Relaxed structures: Fm-3m Co2FeAl(110) on F-43m GaAs(110)

1 cell of Co2FeAl(110) on 1 of GaAs(110), with [1-10] along [1-10]; the film is strained by +0.1% and +0.1% in the plane and −0.1% along its normal. The learned potential PET-MAD placed the film on the substrate, for up to three pairs of terminations. DFT then relaxed up to 6 Å on each side of the interface, with the rest of the substrate held and the rest of the film rigid, and the same atoms of each slab alone.

The interface (6 Al, 12 As, 12 Co, 6 Fe and 12 Ga atoms), relaxed in r2SCAN+rVV10:
48
Lattice="3.9949 0 0 0 5.6497 0 0 0 48" pbc="T T F"
As 3.987 1.229 6.893
Ga 1.99 2.421 7.562
Ga 3.994 0.015 9.047
As 1.995 4.246 9.147
As 3.994 1.387 11.113
Ga 1.997 2.811 11.144
Ga 0 0 13.126
As 1.998 4.237 13.126
As 0 1.412 15.123
Ga 1.998 2.825 15.123
Ga 0 0 17.121
As 1.998 4.237 17.121
As 0 1.412 19.118
Ga 1.998 2.825 19.118
Ga 0 0 21.116
As 1.998 4.237 21.116
As 0 1.412 23.113
Ga 1.998 2.825 23.113
As 1.99 4.23 25.114
Ga 3.988 5.637 25.1
As 3.987 1.395 27.095
Ga 1.99 2.804 27.098
Ga 3.993 0.077 29.121
As 1.99 4.03 29.233
Co 1.956 0.055 31.029
Al 3.953 1.537 31.191
Co 1.958 2.898 31.219
Fe 3.957 4.229 31.173
Co 3.951 0.05 33.116
Fe 1.953 1.443 33.134
Al 1.954 4.314 33.148
Co 3.951 2.892 33.163
Co 1.95 0.044 35.138
Al 3.948 1.455 35.147
Co 1.95 2.869 35.129
Fe 3.948 4.285 35.151
Co 3.945 0.044 37.138
Fe 1.948 1.456 37.138
Co 3.945 2.869 37.138
Al 1.948 4.281 37.138
Co 1.948 0.044 39.131
Al 3.945 1.456 39.131
Co 1.948 2.869 39.131
Fe 3.945 4.281 39.131
Co 3.945 0.044 41.124
Fe 1.948 1.456 41.124
Co 3.945 2.869 41.124
Al 1.948 4.281 41.124

The strained slab of Fm-3m Co2FeAl(110) alone (6 Al, 12 Co and 6 Fe atoms), relaxed in r2SCAN+rVV10:
24
Lattice="3.9949 0 0 0 5.6497 0 0 0 23.04" pbc="T T F"
Co 1.56 0.231 6.54
Al 3.557 1.648 6.48
Co 1.56 3.065 6.54
Fe 3.557 4.473 6.614
Co 3.557 0.239 8.522
Fe 1.56 1.648 8.507
Co 3.557 3.058 8.522
Al 1.56 4.473 8.544
Co 1.56 0.24 10.521
Al 3.557 1.648 10.528
Co 1.56 3.056 10.521
Fe 3.557 4.473 10.525
Co 3.557 0.236 12.516
Fe 1.56 1.648 12.516
Co 3.557 3.061 12.516
Al 1.56 4.473 12.516
Co 1.56 0.236 14.509
Al 3.557 1.648 14.509
Co 1.56 3.061 14.509
Fe 3.557 4.473 14.509
Co 3.557 0.236 16.503
Fe 1.56 1.648 16.503
Co 3.557 3.061 16.503
Al 1.56 4.473 16.503
